Relaxed structures from a DFT study of these cases:
- a large monolayer island on the (111) surface of Rh (Fm-3m); unreconstructed, the B step (close-packed, with a triangular microfacet) and the open step along [11-2]
- the A step (close-packed, with a square microfacet) on the (111) surface of Rh (Fm-3m); unreconstructed, one layer high
- the B step (close-packed, with a triangular microfacet) on the (111) surface of Rh (Fm-3m); unreconstructed, one layer high
- the open step along [11-2] on the (111) surface of Rh (Fm-3m); unreconstructed, one layer high

They can include metastable forms, forms that only their symmetry keeps from distorting, and reference structures, such as a clean host or a free molecule. Many lattices were held, and may come from another functional.

A slab (48 Rh atoms), relaxed in PBEsol:
48
Lattice="4.6222 0 0 -1.5407 10.8946 0 0 0 24.5" pbc="T T F"
Rh 1.153 2.049 6.123
Rh 3.465 3.293 6.346
Rh 1.159 4.59 6.584
Rh 3.475 5.893 6.842
Rh 1.163 7.175 7.103
Rh -1.14 8.475 7.362
Rh 1.174 9.784 7.614
Rh 0.396 0.198 7.822
Rh 2.718 1.481 8.082
Rh 0.383 2.822 8.403
Rh 2.69 4.146 8.677
Rh 0.378 5.458 8.937
Rh 2.687 6.771 9.21
Rh 0.383 8.076 9.465
Rh 2.695 9.382 9.711
Rh 0.381 10.687 9.975
Rh 4.234 1.097 10.241
Rh 1.926 2.398 10.507
Rh -0.388 3.71 10.771
Rh 1.926 5.017 11.039
Rh -0.388 6.322 11.308
Rh 1.911 7.632 11.597
Rh -0.402 8.937 11.855
Rh 1.917 10.244 12.106
Rh 1.164 0.65 12.394
Rh 3.483 1.958 12.645
Rh 1.17 3.263 12.903
Rh 3.469 4.573 13.192
Rh 1.156 5.878 13.461
Rh 3.47 7.185 13.729
Rh 1.155 8.496 13.993
Rh -1.152 9.798 14.259
Rh 2.701 0.207 14.525
Rh 0.386 1.512 14.789
Rh 2.699 2.819 15.035
Rh 0.394 4.124 15.29
Rh 2.704 5.436 15.563
Rh 0.392 6.748 15.823
Rh 2.699 8.073 16.097
Rh 0.363 9.414 16.418
Rh 2.685 10.696 16.678
Rh 1.907 1.111 16.886
Rh 4.222 2.419 17.138
Rh 1.919 3.72 17.397
Rh -0.394 5.002 17.658
Rh 1.923 6.305 17.916
Rh -0.384 7.601 18.154
Rh 1.928 8.846 18.377

A slab (83 Rh atoms), relaxed in PBEsol:
83
Lattice="4.6222 0 0 -1.5407 13.5198 0 0 0 29.6" pbc="T T F"
Rh 0.764 0.182 6.12
Rh 3.076 1.437 6.298
Rh 0.768 2.735 6.485
Rh 3.086 4.05 6.693
Rh 0.774 5.34 6.902
Rh 3.086 6.659 7.114
Rh 0.773 7.983 7.325
Rh 3.088 9.293 7.53
Rh 0.783 10.603 7.729
Rh 3.091 11.922 7.892
Rh 0.793 13.213 8.099
Rh -0.002 1.043 8.372
Rh 2.304 2.375 8.596
Rh -0.003 3.696 8.806
Rh 2.311 5.012 9.015
Rh 0.001 6.322 9.223
Rh 2.314 7.643 9.432
Rh 0.006 8.959 9.643
Rh 2.319 10.283 9.843
Rh 0.001 11.597 10.054
Rh 2.311 12.91 10.273
Rh 1.544 0.701 10.494
Rh 3.854 2.02 10.706
Rh 1.544 3.337 10.927
Rh 3.854 4.654 11.145
Rh 1.541 5.969 11.357
Rh -0.775 7.287 11.567
Rh 1.533 8.598 11.787
Rh -0.778 9.912 11.991
Rh 1.539 11.228 12.198
Rh -0.761 12.54 12.426
Rh 3.094 0.34 12.642
Rh 0.778 1.659 12.859
Rh 3.082 2.983 13.089
Rh 0.769 4.296 13.302
Rh 3.078 5.613 13.513
Rh 0.766 6.93 13.724
Rh 3.075 8.248 13.938
Rh 0.763 9.569 14.15
Rh 3.073 10.887 14.369
Rh 0.768 12.205 14.585
Rh 0 0 14.8
Rh 2.314 1.315 15.015
Rh 0.009 2.633 15.231
Rh 2.318 3.951 15.45
Rh 0.006 5.272 15.662
Rh 2.315 6.59 15.876
Rh 0.003 7.907 16.087
Rh 2.313 9.224 16.298
Rh -0.001 10.537 16.511
Rh 2.303 11.861 16.741
Rh -0.012 13.18 16.958
Rh 3.843 0.98 17.174
Rh 1.543 2.292 17.402
Rh 3.859 3.608 17.609
Rh 1.549 4.922 17.813
Rh 3.857 6.232 18.033
Rh 1.54 7.551 18.243
Rh -0.772 8.866 18.455
Rh 1.538 10.183 18.673
Rh -0.773 11.5 18.894
Rh 1.537 12.818 19.106
Rh 0.771 0.609 19.327
Rh 3.08 1.923 19.546
Rh 0.762 3.237 19.757
Rh 3.075 4.561 19.957
Rh 0.768 5.877 20.168
Rh 3.08 7.198 20.377
Rh 0.771 8.508 20.585
Rh 3.084 9.824 20.794
Rh 0.778 11.145 21.004
Rh 3.083 12.477 21.228
Rh 2.289 0.307 21.501
Rh -0.009 1.598 21.708
Rh 2.298 2.917 21.871
Rh -0.006 4.227 22.07
Rh 2.309 5.537 22.275
Rh -0.005 6.861 22.486
Rh 2.308 8.18 22.698
Rh -0.004 9.47 22.907
Rh 2.313 10.784 23.115
Rh 0.006 12.083 23.302
Rh 2.318 13.338 23.48

A slab (60 Rh atoms), relaxed in PBEsol:
60
Lattice="4.6222 0 0 -1.5407 13.5198 0 0 0 24.7" pbc="T T F"
Rh 1.15 1.802 6.14
Rh 3.458 3.056 6.318
Rh 1.151 4.356 6.506
Rh 3.463 5.672 6.718
Rh 1.151 6.968 6.928
Rh 3.471 8.283 7.137
Rh 1.16 9.602 7.349
Rh -1.144 10.918 7.558
Rh 1.173 12.222 7.758
Rh 0.395 0.023 7.921
Rh 2.715 1.311 8.124
Rh 0.379 2.663 8.391
Rh 2.686 3.993 8.617
Rh 0.377 5.318 8.826
Rh 2.69 6.638 9.037
Rh 0.381 7.953 9.245
Rh 2.691 9.274 9.459
Rh 0.383 10.589 9.677
Rh 2.698 11.909 9.876
Rh 0.383 13.224 10.083
Rh 4.235 1.018 10.299
Rh 1.925 2.328 10.517
Rh -0.386 3.647 10.724
Rh 1.928 4.964 10.945
Rh -0.386 6.281 11.165
Rh 1.922 7.599 11.377
Rh -0.39 8.914 11.585
Rh 1.913 10.231 11.823
Rh -0.401 11.546 12.031
Rh 1.918 12.866 12.234
Rh 1.163 0.654 12.466
Rh 3.482 1.974 12.669
Rh 1.169 3.289 12.877
Rh 3.471 4.606 13.115
Rh 1.16 5.92 13.323
Rh 3.467 7.239 13.535
Rh 1.154 8.556 13.755
Rh 3.468 9.873 13.976
Rh 1.156 11.192 14.183
Rh -1.153 12.502 14.401
Rh 2.699 0.296 14.617
Rh 0.383 1.611 14.824
Rh 2.698 2.931 15.023
Rh 0.39 4.246 15.241
Rh 2.7 5.567 15.455
Rh 0.392 6.882 15.663
Rh 2.704 8.202 15.874
Rh 0.396 9.527 16.083
Rh 2.702 10.857 16.309
Rh 0.367 12.209 16.576
Rh 2.687 13.497 16.779
Rh 1.908 1.298 16.942
Rh 4.226 2.602 17.142
Rh 1.922 3.918 17.351
Rh -0.389 5.237 17.563
Rh 1.93 6.552 17.772
Rh -0.381 7.848 17.982
Rh 1.93 9.164 18.194
Rh -0.377 10.464 18.382
Rh 1.932 11.717 18.56
